Relaxed point defects in NaSrYWO6 (P21)

Each is one defect in a periodic cell, named by the atoms that it adds and removes. Nearby atoms may have rearranged, and its site needn't be the most stable one. Unless it was free, the lattice is the bulk crystal's, which may come from another functional.

Sr in place of one O atom (Na8O47Sr9W8Y8, charge +4), loosely relaxed in r2SCAN:
80
Lattice="-11.41 0 -0.0141 -5.7092 5.7643 8.1349 5.7092 5.7643 -8.1349" pbc="T T T"
O -1.721 5.806 -8.018
O 0.116 4.661 -6.361
W 4.384 5.749 -6.253
W -1.421 5.845 -6.037
O -2.479 4.224 -5.894
O -2.971 6.886 -5.895
O 2.904 6.918 -5.894
O 3.291 4.248 -5.69
O -6.078 5.936 -4.654
Na -3.907 5.444 -4.191
O -1.028 5.948 -4.227
Na 1.387 5.724 -4.058
O -4.703 2.965 -3.945
Na -1.285 3.114 -3.88
Na -1.426 8.414 -3.943
O 0.915 8.73 -3.886
O 1.136 3.128 -3.783
O -4.934 8.721 -3.787
Y -6.887 5.689 -2.828
O -8.727 7.165 -2.568
O -2.804 4.045 -2.325
O -3.373 7.007 -2.264
O -2.788 9.655 -2.266
O -8.559 9.883 -2.252
O -8.711 1.587 -2.084
W -4.278 2.882 -2.134
Y -1.525 5.824 -2.101
W -4.325 8.632 -2.051
W 1.444 8.599 -2.119
W -9.966 3.016 -1.972
O -8.526 4.361 -2.006
O -5.671 1.631 -1.742
O -5.531 4.346 -1.735
O 0.056 4.321 -1.696
O -0.01 7.396 -1.667
O 0.088 1.679 -1.618
O -5.964 7.351 -1.566
O 0.276 10.032 -1.59
O -5.438 10.16 -1.642
Sr -7.866 6.452 -0.352
Sr -7.129 2.829 -0.184
O -9.367 8.278 -0.185
Sr -9.93 0.149 -0.058
O -3.952 2.879 -0.136
O -4.021 8.549 -0.076
Sr -4.329 0.221 -0.015
Sr -1.473 3.016 -0.045
O -9.627 3.17 0.01
Sr -4.326 5.905 -0.033
Sr -1.44 8.745 -0.017
Sr -10.591 5.735 0.084
O -1.787 5.718 0.149
Sr -6.874 9.186 0.079
O -1.902 11.33 0.055
O -11.617 1.443 1.32
O -6.023 4.555 1.392
O -11.337 10.21 1.397
O -6.205 7.14 1.539
O -5.994 1.544 1.686
O -11.735 7.241 1.714
O -11.562 4.459 1.842
O -8.669 6.569 2.002
Y -9.943 8.592 2.002
Y -4.308 2.868 2.083
W -1.554 5.769 2.145
Y -10.072 2.846 2.199
Y -4.248 8.729 2.171
O -3.054 6.893 2.304
O -2.72 4.308 2.391
W -7.06 5.651 2.468
O -8.201 4.234 2.85
Na -12.742 8.346 3.827
O -12.457 5.958 3.898
O -6.277 5.98 4.035
Na -13.014 2.97 4.094
Na -10.065 5.614 4.15
Na -4.016 5.711 4.283
O -8.81 7.131 5.841
Y -12.816 5.793 6.022
Y -7.086 5.747 6.088

Sr in place of one O atom (Na8O47Sr9W8Y8, charge +3, atomic moments summing to 0.5 μB), loosely relaxed in r2SCAN:
80
Lattice="-11.41 0 -0.0141 -5.7092 5.7643 8.1349 5.7092 5.7643 -8.1349" pbc="T T T"
O -5.578 4.594 -6.476
O 0.108 4.678 -6.544
W -1.475 5.586 -6.132
W 4.278 5.756 -6.117
O -2.881 6.933 -6.005
O 2.652 6.704 -5.926
O -2.509 4.218 -5.479
O -6.594 5.997 -4.366
O -0.855 6.093 -4.4
Na -4.232 5.649 -4.124
Na 1.454 5.708 -4.061
Na -1.479 2.766 -3.867
O -4.804 3.034 -3.871
O 0.913 3.018 -3.939
O 0.881 8.619 -3.845
O -2.932 7.356 -2.505
O -8.396 3.929 -2.368
Na -1.267 8.765 -2.384
O -8.424 9.709 -2.375
O -2.813 4.088 -2.259
Y -7.085 5.734 -2.255
O -8.859 7.051 -2.316
W 1.436 2.894 -2.15
Y -1.361 5.777 -2.17
W -4.31 2.901 -2.092
W -4.305 8.678 -2.147
W -9.89 8.61 -2.044
O -0.112 1.761 -1.784
O -5.625 7.35 -1.796
O -5.753 1.652 -1.691
O 0.328 4.42 -1.745
O -5.557 10.052 -1.694
O 0.287 10.107 -1.699
O -5.463 4.354 -1.617
O 0.04 7.398 -1.503
O -9.634 2.778 -0.237
Sr -7.151 3.092 -0.168
O -3.895 8.559 -0.177
Sr -10.082 0.178 -0.104
O -3.91 2.751 -0.107
Sr -1.423 3.12 -0.133
O -9.475 8.617 -0.124
Sr -7.008 8.65 -0.141
O -7.414 5.797 0.031
Sr -9.958 5.888 -0.017
Sr -4.313 5.869 0.003
O -1.836 5.743 0.074
O -7.555 11.347 0.134
O -1.775 11.344 0.072
Sr -1.408 8.744 0.275
O -11.787 1.509 1.488
O -11.412 4.554 1.513
O -5.786 4.322 1.671
O -11.6 7.218 1.695
O -5.891 7.168 1.688
Y -10.134 2.867 1.961
O -8.418 4.288 1.974
W -12.816 5.758 2.018
W -7.144 5.786 1.978
Y -4.139 2.866 2.092
Y -9.977 8.662 2.121
Y -4.258 8.681 2.088
O -2.917 6.885 2.224
O -2.496 4.174 2.297
O -8.582 6.91 2.309
O -2.409 9.877 2.312
Sr -7.176 2.773 3.329
O -6.737 5.542 3.802
O -12.343 5.812 3.82
Na -9.909 5.637 4.046
Na -4.285 5.684 4.043
Na -12.87 8.472 4.008
Na -12.777 2.899 4.051
O -10.427 3.036 4.168
O -14.665 7.037 5.745
O -8.672 4.271 5.845
O -8.842 7.19 5.775
Y -12.855 5.78 5.96
Y -7.104 5.85 5.995
Sr -9.922 5.848 7.939

Sr in place of one O atom (Na8O47Sr9W8Y8, charge +5, atomic moments summing to 0.9 μB), loosely relaxed in r2SCAN:
80
Lattice="-11.41 0 -0.0141 -5.7092 5.7643 8.1349 5.7092 5.7643 -8.1349" pbc="T T T"
O -1.729 5.794 -8.023
O 0.11 4.647 -6.373
W 4.385 5.755 -6.257
W -1.416 5.82 -6.036
O -2.485 4.21 -5.898
O -2.955 6.895 -5.899
O 2.923 6.941 -5.909
O 3.287 4.271 -5.672
O -6.043 5.965 -4.675
Na -3.885 5.478 -4.183
O -1.035 5.915 -4.222
Na 1.364 5.736 -4.146
Na -1.455 8.371 -4.002
O -4.73 2.996 -3.938
Na -1.337 3.106 -3.907
O 0.919 8.727 -3.852
O 1.134 3.174 -3.764
O -4.913 8.724 -3.798
Y -6.852 5.683 -2.848
O -8.678 7.098 -2.576
O -2.855 4.077 -2.298
O -3.354 7.015 -2.259
O -2.774 9.647 -2.258
O -8.526 9.809 -2.273
O -8.662 1.68 -2.123
W -4.302 2.887 -2.129
Y -1.529 5.81 -2.097
W -4.322 8.631 -2.054
W 1.382 8.652 -2.07
W -10.04 2.978 -1.965
O -8.65 4.566 -1.904
O -5.657 1.6 -1.74
O -5.605 4.315 -1.695
O 0 4.277 -1.651
O 0.032 7.36 -1.673
O -5.44 10.159 -1.652
O 0.102 1.646 -1.62
O -5.954 7.343 -1.604
O 0.275 10.04 -1.552
Sr -7.799 6.453 -0.339
O -9.366 8.271 -0.207
Sr -7.103 2.797 -0.14
O -3.983 2.881 -0.126
O -4.037 8.551 -0.076
Sr -9.921 0.16 -0.005
Sr -4.335 0.214 0.003
Sr -1.512 3.011 -0.018
O -9.582 3.155 -0.012
Sr -4.323 5.888 -0.038
Sr -1.477 8.72 0.029
O -1.9 11.34 0.045
Sr -10.555 5.72 0.07
O -1.793 5.729 0.148
Sr -6.885 9.155 0.059
O -11.601 1.445 1.297
O -6.021 4.553 1.415
O -11.352 10.193 1.382
O -6.157 7.142 1.562
O -5.981 1.521 1.712
O -11.709 7.224 1.71
O -11.564 4.445 1.826
O -8.642 6.594 2.017
Y -9.938 8.586 2.001
Y -4.311 2.873 2.093
W -1.539 5.767 2.13
Y -10.067 2.848 2.202
Y -4.269 8.707 2.171
O -3.024 6.919 2.296
O -2.735 4.321 2.379
W -7.046 5.667 2.488
O -8.189 4.252 2.875
Na -12.744 8.342 3.797
O -12.46 5.933 3.896
Na -12.974 2.983 4.046
Na -10.086 5.632 4.118
O -6.261 6.021 4.056
Na -3.977 5.685 4.2
O -8.798 7.163 5.837
Y -12.808 5.793 6.017
Y -7.152 5.73 6.073

Sr in place of one Na atom (Na7O48Sr9W8Y8, charge +1), loosely relaxed in r2SCAN:
80
Lattice="-11.41 0 -0.0141 -5.7092 5.7643 8.1349 5.7092 5.7643 -8.1349" pbc="T T T"
O -1.836 5.699 -8.007
O -5.615 4.603 -6.494
O 0.092 4.609 -6.479
W -1.425 5.741 -6.084
W -7.135 5.757 -6.078
O 2.705 6.794 -5.862
O 3.269 4.141 -5.811
O -2.467 4.168 -5.821
O -2.945 6.874 -5.784
O -6.645 5.923 -4.283
O -0.944 5.893 -4.257
Na -4.28 5.674 -4.071
Na 1.423 5.669 -4.06
Na -7.118 8.541 -4.085
Sr -1.474 8.466 -4.06
O -4.793 3.028 -3.875
O 0.926 3.027 -3.868
O -3.191 7.095 -2.387
O -8.417 3.921 -2.306
O -2.724 3.916 -2.298
O -8.975 7.029 -2.315
O -8.399 9.69 -2.283
O -2.725 9.73 -2.252
W -4.299 2.883 -2.082
W 1.425 2.879 -2.073
Y -1.431 5.723 -2.087
Y -7.143 5.758 -2.137
W -9.963 8.654 -2.072
W -4.309 8.658 -2.052
O -0.132 7.512 -1.758
O -5.808 1.72 -1.659
O -0.101 1.729 -1.67
O -5.413 4.398 -1.65
O -5.776 7.466 -1.693
O 0.291 10.158 -1.684
O 0.31 4.391 -1.63
O -5.429 10.155 -1.636
O -9.578 2.77 -0.138
O -3.879 2.796 -0.126
O -3.887 8.538 -0.12
O -9.608 8.557 -0.137
Sr -10.051 0.201 -0.028
Sr -4.319 0.216 -0.007
Sr -7.093 3.081 0.002
Sr -1.391 3.08 -0.001
Sr -10.023 5.968 -0.012
Sr -4.326 5.951 0.006
Sr -7.099 8.835 -0.009
Sr -1.391 8.847 -0.013
O -7.527 5.69 0.102
O -1.846 5.675 0.114
O -1.833 11.439 0.117
O -11.718 1.509 1.629
O -11.327 4.619 1.632
O -11.718 7.282 1.622
O -6.019 1.544 1.715
O -5.632 4.593 1.671
O -6.014 7.284 1.671
W -7.138 5.782 2.048
Y -10.031 2.905 2.065
Y -4.234 2.907 2.086
W -12.84 5.774 2.058
Y -10.01 8.664 2.115
Y -4.265 8.663 2.124
O -2.42 4.147 2.323
O -8.19 4.155 2.274
O -8.702 6.823 2.272
O -3.01 6.799 2.282
O -6.688 5.83 3.866
O -12.349 5.925 3.854
Na -9.982 5.663 4.045
Na -4.301 5.656 4.067
Na -12.858 8.534 4.057
Na -7.151 8.539 4.063
O -4.711 3.035 4.245
O -10.425 3.06 4.259
O -14.691 7.022 5.794
O -8.996 7.034 5.803
Y -12.852 5.798 6
Y -7.155 5.815 6.038

Sr in place of one W atom (Na8O48Sr9W7Y8, charge -4), loosely relaxed in r2SCAN:
80
Lattice="-11.41 0 -0.0141 -5.7092 5.7643 8.1349 5.7092 5.7643 -8.1349" pbc="T T T"
O -5.647 4.619 -6.46
W -7.148 5.784 -6.063
Sr -1.433 5.763 -5.938
O -3.545 6.753 -5.795
O 2.669 6.771 -5.805
O 3.296 4.117 -5.747
O -6.674 5.969 -4.25
Na -4.355 5.61 -4.054
Na 1.5 5.599 -4.059
Na -7.114 8.5 -4.103
Na -1.372 8.496 -4.039
O -4.826 3.106 -3.872
O 0.877 3.084 -3.868
O -0.557 6.345 -3.906
O -2.709 3.978 -2.401
O -3.337 7.009 -2.405
O -8.371 9.637 -2.388
O -8.441 3.984 -2.341
O -9.01 7.03 -2.326
O -2.667 9.668 -2.283
Y -1.4 5.845 -2.167
W -4.259 2.936 -2.088
W 1.422 2.901 -2.084
Y -7.154 5.828 -2.095
W -4.268 8.637 -2.052
W -9.978 8.681 -2.049
O -0.105 1.725 -1.698
O -5.771 1.755 -1.749
O -5.42 4.449 -1.669
O -5.836 7.532 -1.653
O -5.335 10.192 -1.661
O 0.295 4.397 -1.61
O 0.326 10.227 -1.606
O -0.069 7.571 -1.522
O -9.579 2.776 -0.176
O -3.798 2.936 -0.19
O -3.784 8.425 -0.163
O -9.54 8.617 -0.126
Sr -4.387 0.292 0.013
Sr -7.083 3.059 -0.038
Sr -1.357 3.157 -0.035
Sr -4.32 5.948 0.002
Sr -10.046 6.007 -0.015
Sr -10.012 0.238 0.081
O -7.565 5.627 0.104
O -1.877 5.67 0.116
Sr -1.366 8.898 0.052
Sr -7.065 9 0.101
O -1.881 11.421 0.127
O -5.793 1.756 1.357
O -5.33 10.205 1.397
O -11.872 1.579 1.624
O -11.326 4.601 1.56
O -6.04 7.222 1.641
O -11.733 7.265 1.57
O -5.571 4.654 1.696
W -12.827 5.747 2.036
Y -9.968 2.875 2.146
W -7.156 5.735 2.061
Y -9.945 8.645 2.143
Y -4.271 8.656 2.123
Y -4.302 2.889 2.162
O -8.054 4.035 2.308
O -2.367 4.102 2.331
O -8.819 6.603 2.262
O -3.021 6.721 2.308
O -8.085 9.367 2.397
O -12.261 5.942 3.804
O -6.718 5.918 3.887
Na -4.339 5.628 4.04
Na -12.844 8.509 4.104
Na -9.98 5.591 4.151
Na -7.143 8.418 4.157
O -10.491 3.117 4.282
O -4.795 3.168 4.319
O -14.666 7.102 5.632
O -8.936 7.083 5.769
Y -12.86 5.764 5.976
Y -7.145 5.77 6.056
O -13.413 5.659 7.946

Sr in place of one W atom (Na8O48Sr9W7Y8, charge -3, atomic moments summing to 0.9 μB), loosely relaxed in r2SCAN:
80
Lattice="-11.41 0 -0.0141 -5.7092 5.7643 8.1349 5.7092 5.7643 -8.1349" pbc="T T T"
O -5.651 4.602 -6.466
W -7.146 5.774 -6.068
Sr -1.445 5.795 -5.937
O 3.278 4.122 -5.759
O -3.544 6.731 -5.767
O 2.679 6.78 -5.823
O -6.683 5.953 -4.255
Na 1.536 5.584 -4.063
Na -7.114 8.5 -4.101
Na -4.377 5.601 -4.019
Na -1.367 8.56 -4.017
O -4.814 3.096 -3.877
O 0.877 3.083 -3.868
O -0.533 6.387 -3.923
O -2.706 3.983 -2.404
O -3.321 7.016 -2.383
O -8.365 9.647 -2.36
O -8.445 3.981 -2.336
O -9.007 7.032 -2.336
O -2.677 9.674 -2.281
W -4.261 2.929 -2.092
W 1.419 2.898 -2.08
Y -7.152 5.823 -2.099
Y -1.428 5.825 -2.127
W -4.276 8.646 -2.054
W -9.967 8.682 -2.063
O -0.103 1.722 -1.695
O -5.769 1.753 -1.746
O -5.417 4.446 -1.676
O -5.832 7.529 -1.661
O -5.348 10.193 -1.655
O 0.284 4.397 -1.618
O -0.08 7.548 -1.578
O 0.321 10.21 -1.614
O -9.583 2.778 -0.17
O -3.799 2.925 -0.193
O -3.807 8.452 -0.149
O -9.559 8.598 -0.132
Sr -4.377 0.281 0.01
Sr -7.081 3.07 -0.046
Sr -1.356 3.14 -0.025
Sr -10.042 5.999 -0.022
Sr -4.324 5.951 -0.003
Sr -1.369 8.884 0.036
Sr -10.035 0.233 0.067
O -7.56 5.633 0.101
O -1.867 5.677 0.114
Sr -7.069 8.978 0.086
O -1.872 11.421 0.123
O -5.795 1.744 1.357
O -5.377 10.211 1.431
O -11.842 1.565 1.627
O -11.319 4.603 1.574
O -6.037 7.225 1.644
O -11.729 7.266 1.576
O -5.576 4.649 1.687
W -12.823 5.75 2.046
Y -9.975 2.882 2.139
Y -4.292 2.898 2.145
W -7.154 5.734 2.059
Y -9.947 8.644 2.135
Y -4.272 8.637 2.13
O -8.068 4.038 2.301
O -2.364 4.108 2.325
O -8.807 6.624 2.258
O -3.017 6.728 2.311
O -8.079 9.402 2.401
O -12.265 5.939 3.813
O -6.715 5.905 3.884
Na -4.339 5.627 4.04
Na -9.971 5.597 4.141
Na -12.842 8.524 4.1
Na -7.147 8.394 4.154
O -10.488 3.112 4.281
O -4.768 3.171 4.305
O -14.67 7.094 5.653
O -8.935 7.084 5.769
Y -12.854 5.776 5.98
Y -7.146 5.77 6.053
O -13.401 5.669 7.981

Y in place of one O atom (Na8O47Sr8W8Y9, charge +1), loosely relaxed in r2SCAN:
80
Lattice="-11.41 0 -0.0141 -5.7092 5.7643 8.1349 5.7092 5.7643 -8.1349" pbc="T T T"
O -5.593 4.594 -6.479
O 0.192 4.64 -6.419
W -1.359 5.76 -6.071
W 4.287 5.752 -6.137
O 2.657 6.755 -6.04
O -2.99 6.764 -5.856
O -2.323 4.116 -5.812
O -6.794 5.979 -4.3
O -0.92 5.985 -4.263
Na -8.341 7.623 -4.154
Na -7.063 2.873 -4.056
Na 1.302 5.396 -4.128
Na -1.388 8.523 -4.059
Na -4.349 6.002 -4.028
O -4.616 8.565 -3.979
O -4.704 2.906 -3.893
O 0.978 3.044 -3.889
O 1.022 8.671 -3.895
O -8.289 9.634 -2.474
O -8.368 3.898 -2.297
O -2.668 3.972 -2.304
O -2.682 9.736 -2.287
O -8.987 6.991 -2.218
O -3.166 7.039 -2.223
W -4.222 2.947 -2.082
W 1.417 2.925 -2.077
Y -7.115 5.782 -2.105
Y -1.382 5.805 -2.134
W -4.202 8.655 -2.051
W 1.418 8.677 -2.042
O -0.121 1.794 -1.675
O -5.357 4.454 -1.742
O 0.35 4.472 -1.706
O -5.761 7.514 -1.731
O 0.378 10.234 -1.74
O -5.748 1.79 -1.606
O -0.088 7.556 -1.627
Sr -4.293 0.189 -0.065
O -9.614 2.905 -0.112
O -3.837 2.882 -0.139
O -3.892 8.641 -0.108
O -9.529 8.676 -0.144
Sr -7.034 8.877 -0.06
Sr -10.043 0.235 -0.007
Sr -1.382 3.049 0.027
Sr -7.075 3.175 -0.021
Sr -9.956 5.983 -0.043
Sr -4.282 5.986 -0.047
Sr -1.375 8.892 -0.015
O -1.699 5.589 0.146
O -7.512 5.698 0.077
O -7.54 11.386 0.129
O -1.764 11.42 0.056
O -11.678 1.506 1.648
O -6.019 1.535 1.58
O -5.599 4.637 1.586
O -5.98 7.3 1.566
O -11.549 7.184 1.652
Y -4.325 2.957 2.024
W -7.093 5.818 2.041
W -12.825 5.884 2.005
Y -9.806 2.838 2.051
Y -4.247 8.614 2.109
Y -9.874 8.754 2.097
O -8.659 6.852 2.232
O -8.095 4.182 2.273
O -3.141 6.632 2.319
O -2.389 9.864 2.273
O -2.396 4.019 2.483
O -6.585 5.956 3.824
O -12.465 6.075 3.977
Na -10.019 6.195 4.043
Y -12.259 3.851 4.067
Na -4.21 5.608 4.143
Na -7.081 8.609 4.102
O -14.756 7.029 5.899
O -8.914 7.079 5.856
Y -7.112 5.829 5.958
O -11.19 4.445 6.158
Y -12.887 5.999 6.153

Y in place of one O atom (Na8O47Sr8W8Y9, charge +3), loosely relaxed in r2SCAN:
80
Lattice="-11.41 0 -0.0141 -5.7092 5.7643 8.1349 5.7092 5.7643 -8.1349" pbc="T T T"
O -5.591 4.633 -6.457
O 0.184 4.635 -6.46
W -1.347 5.758 -6.079
W 4.285 5.774 -6.134
O 2.661 6.774 -6.072
O -2.975 6.754 -5.89
O -2.319 4.127 -5.814
O -6.83 5.999 -4.296
O -0.902 5.965 -4.276
Na 1.319 5.386 -4.14
Na -4.366 5.924 -4.066
Na -8.442 7.559 -4.146
Na -1.365 8.61 -4.097
Na -7.055 2.973 -4.037
O -4.706 2.943 -3.898
O 0.964 3.095 -3.877
O -4.579 8.627 -3.947
O 1.001 8.652 -3.871
O -8.309 9.629 -2.477
O -8.387 3.926 -2.297
O -2.67 3.981 -2.304
O -2.649 9.711 -2.279
Y -1.36 5.782 -2.16
O -8.994 7.004 -2.172
O -3.195 7.036 -2.237
W 1.424 2.931 -2.075
W -4.225 2.952 -2.092
Y -7.113 5.794 -2.097
W -4.162 8.64 -2.03
W 1.399 8.67 -2.029
O -5.75 7.518 -1.756
O 0.373 10.23 -1.751
O -0.097 1.784 -1.694
O -5.371 4.449 -1.749
O 0.334 4.456 -1.655
O -5.753 1.78 -1.648
O -0.092 7.548 -1.602
Sr -4.291 0.22 -0.067
O -9.606 2.891 -0.118
O -3.87 2.904 -0.144
O -3.884 8.643 -0.142
O -9.556 8.703 -0.142
Sr -7.052 8.852 -0.054
Sr -10.032 0.233 -0.015
Sr -1.398 2.994 0.013
Sr -7.066 3.17 -0.034
Sr -4.327 5.942 -0.034
Sr -9.934 5.97 -0.024
Sr -1.333 8.948 0.003
O -7.488 5.718 0.077
O -7.516 11.389 0.11
O -1.727 11.469 0.056
O -1.686 5.541 0.191
O -6.018 1.532 1.585
O -5.616 4.631 1.605
O -5.953 7.299 1.564
O -11.682 1.551 1.703
O -11.585 7.208 1.672
Y -4.328 2.97 2.022
W -7.097 5.829 2.042
W -1.432 5.903 1.994
Y -9.792 2.831 2.051
Y -4.253 8.616 2.139
Y -9.869 8.77 2.108
O -8.653 6.877 2.218
O -8.12 4.212 2.267
O -2.402 9.892 2.254
O -3.124 6.638 2.388
O -2.425 4.036 2.51
O -6.589 5.969 3.82
O -12.38 5.909 3.935
Na -10.003 6.155 4.042
Y -12.306 3.73 4.067
Na -7.097 8.58 4.088
Na -4.225 5.573 4.158
Y -7.107 5.845 5.948
O -14.73 7.054 5.872
O -8.916 7.09 5.864
Y -12.882 5.984 6.134
O -11.159 4.379 6.162

Y in place of one O atom (Na8O47Sr8W8Y9, charge +5), loosely relaxed in r2SCAN:
80
Lattice="-11.41 0 -0.0141 -5.7092 5.7643 8.1349 5.7092 5.7643 -8.1349" pbc="T T T"
O -1.811 5.601 -7.856
O 0.111 4.925 -6.197
W -7.091 5.765 -6.132
W -1.522 5.766 -5.987
O 2.772 6.86 -5.944
O 3.24 4.206 -5.839
O -2.73 4.593 -5.401
O -6.585 5.921 -4.362
O -1.008 6.491 -4.304
Na 1.443 5.823 -4.124
Na -7.143 8.587 -4.05
O -4.785 8.413 -3.979
O -4.798 2.878 -3.866
O 0.751 8.692 -3.89
Na -4.353 5.507 -3.814
O -8.777 7.173 -2.539
O -8.488 3.958 -2.381
O -2.791 3.924 -2.28
Y -7.133 5.729 -2.263
Na -1.359 8.317 -2.297
O -8.539 9.804 -2.279
W 1.408 2.821 -2.19
Y -1.395 5.621 -2.169
W -4.34 8.584 -2.192
W -4.333 2.809 -2.075
O -3.125 7.086 -2.113
W -9.942 8.567 -2.045
O -5.466 10.085 -1.877
O -0.091 1.591 -1.842
O 0.228 4.268 -1.819
O -5.459 4.34 -1.731
O -5.709 7.378 -1.693
O 0.089 9.903 -1.66
O -5.77 1.626 -1.563
O 0.181 7.184 -1.568
O -9.714 2.817 -0.233
Sr -7.226 3.078 -0.22
O -9.505 8.582 -0.155
Sr -7.07 8.713 -0.174
O -3.876 8.892 -0.244
O -3.921 2.807 -0.082
Sr -1.383 2.932 -0.135
Sr -4.202 5.782 -0.102
Sr -10.059 5.705 -0.022
O -7.516 5.77 0.047
O -1.796 11.361 0.048
O -1.722 5.6 0.076
Sr -1.385 8.724 0.334
O -11.617 1.398 1.47
O -5.689 7.07 1.504
O -11.439 7.121 1.633
O -11.33 10.285 1.614
O -5.94 4.196 1.693
O -11.478 4.424 1.674
O -7.938 1.788 1.922
W -7.114 5.933 1.901
Y -10.06 2.843 1.975
W -12.778 5.777 2.018
O -2.745 7.091 2.039
Y -4.241 8.734 2.028
Y -4.093 2.963 2.114
Y -9.978 8.679 2.12
O -8.54 4.559 2.194
O -8.227 7.314 2.307
O -2.655 4.407 2.449
Y -7.092 3.316 3.417
O -6.637 5.619 3.741
O -12.357 5.959 3.825
Na -9.971 5.625 4.042
Na -4.215 5.845 3.992
Na -12.905 8.512 3.987
O -4.762 8.584 4.141
Na -7.177 8.339 4.296
O -8.511 3.949 5.28
O -14.599 7.041 5.847
O -8.938 7.02 5.85
Y -12.828 5.773 5.934
Y -7.175 5.699 5.971
Sr -15.83 5.823 7.906
Sr -9.927 5.819 8.009

Y in place of one O atom (Na8O47Sr8W8Y9, charge +2, atomic moments summing to 1 μB), loosely relaxed in r2SCAN:
80
Lattice="-11.41 0 -0.0141 -5.7092 5.7643 8.1349 5.7092 5.7643 -8.1349" pbc="T T T"
O -5.592 4.616 -6.476
O 0.185 4.647 -6.429
W -1.351 5.767 -6.073
W 4.285 5.759 -6.137
O 2.662 6.763 -6.069
O -2.979 6.764 -5.875
O -2.322 4.13 -5.809
O -6.815 6.001 -4.304
O -0.911 5.992 -4.27
Na -8.385 7.609 -4.152
Na 1.314 5.404 -4.129
Na -1.396 8.532 -4.075
Na -7.058 2.883 -4.041
Na -4.36 6.017 -4.027
O -4.606 8.585 -3.993
O -4.702 2.908 -3.898
O 0.972 3.063 -3.882
O 1.006 8.656 -3.878
O -8.32 9.631 -2.472
O -8.376 3.909 -2.303
O -2.662 3.959 -2.308
O -2.661 9.727 -2.286
Y -1.382 5.789 -2.151
O -8.995 6.993 -2.195
O -3.16 7.01 -2.19
W -4.223 2.948 -2.087
W 1.424 2.927 -2.082
Y -7.111 5.791 -2.1
W -4.178 8.656 -2.045
W 1.401 8.669 -2.029
O -5.358 4.452 -1.752
O -5.766 7.523 -1.761
O -0.104 1.783 -1.687
O 0.344 4.455 -1.678
O 0.375 10.224 -1.743
O -5.757 1.791 -1.631
O -0.085 7.547 -1.607
Sr -4.295 0.187 -0.077
O -9.609 2.902 -0.118
O -3.856 2.897 -0.142
O -3.879 8.641 -0.092
O -9.539 8.684 -0.146
Sr -7.028 8.873 -0.071
Sr -10.038 0.24 -0.01
Sr -1.4 2.993 0.006
Sr -7.066 3.178 -0.025
Sr -9.934 5.978 -0.04
Sr -4.3 5.989 -0.049
Sr -1.373 8.916 -0.009
O -7.498 5.706 0.074
O -7.529 11.391 0.12
O -1.747 11.436 0.056
O -1.666 5.537 0.186
O -6.019 1.541 1.58
O -5.605 4.642 1.594
O -5.975 7.308 1.568
O -11.681 1.528 1.669
O -11.573 7.197 1.656
Y -4.328 2.97 2.017
W -7.094 5.829 2.041
W -1.433 5.903 2.003
Y -9.791 2.837 2.055
Y -4.246 8.623 2.111
Y -9.868 8.768 2.102
O -8.664 6.861 2.22
O -8.103 4.2 2.267
O -3.138 6.635 2.347
O -2.386 9.876 2.277
O -2.397 4.029 2.504
O -6.587 5.97 3.821
O -12.427 5.991 3.939
Y -12.269 3.791 4.106
Na -4.224 5.6 4.147
Na -10.015 6.173 4.056
Na -7.084 8.589 4.088
O -14.744 7.038 5.885
O -8.919 7.079 5.874
Y -7.115 5.833 5.952
Y -12.877 5.983 6.143
O -11.204 4.439 6.162

Y in place of one Na atom (Na7O48Sr8W8Y9, charge +2), loosely relaxed in r2SCAN:
80
Lattice="-11.41 0 -0.0141 -5.7092 5.7643 8.1349 5.7092 5.7643 -8.1349" pbc="T T T"
O -1.85 5.702 -7.966
O 3.908 5.687 -8.027
O -5.599 4.598 -6.465
O 0.103 4.637 -6.43
W -1.41 5.742 -6.084
W -7.119 5.765 -6.075
O 2.743 6.847 -5.875
O -2.471 4.206 -5.773
O 3.249 4.169 -5.841
O -2.871 6.965 -5.654
O -6.669 5.902 -4.272
O -0.915 5.998 -4.224
Na -4.294 5.646 -4.103
Na 1.441 5.652 -4.089
Na -7.115 8.509 -4.149
Y -1.534 8.292 -4.037
O -4.772 2.98 -3.874
O 0.967 2.999 -3.874
O -3.112 7.13 -2.556
O -9 7.062 -2.363
O -8.461 9.7 -2.405
O -2.623 9.656 -2.43
O -8.416 3.932 -2.302
O -2.725 3.897 -2.287
W -4.304 2.873 -2.072
W 1.434 2.88 -2.069
Y -1.433 5.679 -2.066
Y -7.158 5.755 -2.129
W -4.293 8.665 -2.092
W 1.403 8.669 -2.077
O -0.197 7.538 -1.798
O -0.087 1.733 -1.659
O -5.422 4.392 -1.677
O -5.705 7.439 -1.714
O 0.314 10.192 -1.653
O -5.808 1.703 -1.647
O 0.314 4.384 -1.64
O -5.377 10.168 -1.637
O -9.621 8.548 -0.179
O -3.832 8.551 -0.183
O -9.562 2.806 -0.113
O -3.913 2.822 -0.104
Sr -10.077 0.233 -0.016
Sr -4.288 0.25 0.02
Sr -1.405 3.049 0.029
Sr -7.075 3.083 -0.001
Sr -4.313 5.927 -0.001
Sr -10.039 5.965 -0.026
Sr -7.101 8.826 -0.046
Sr -1.363 8.862 -0.004
O -7.56 5.64 0.127
O -1.841 5.666 0.113
O -11.325 4.63 1.643
O -11.713 7.287 1.612
O -6.029 7.306 1.606
O -11.671 1.507 1.661
O -6.028 1.573 1.741
O -5.613 4.638 1.66
Y -4.251 2.935 2.124
Y -9.999 2.95 2.075
W -12.838 5.78 2.06
W -7.105 5.791 2.073
Y -10.004 8.639 2.121
Y -4.253 8.651 2.11
O -8.732 6.748 2.248
O -2.429 4.166 2.341
O -3.009 6.814 2.253
O -8.046 4.063 2.507
O -12.362 5.959 3.855
O -6.628 6.02 3.854
Na -9.986 5.685 4.078
Na -4.274 5.712 4.1
Na -7.12 8.523 4.108
Na -12.849 8.575 4.056
O -4.979 3.037 4.234
O -10.488 3.101 4.254
O -14.668 7.027 5.846
O -8.991 7.019 5.859
Y -12.847 5.797 5.985
Y -7.141 5.807 6.012
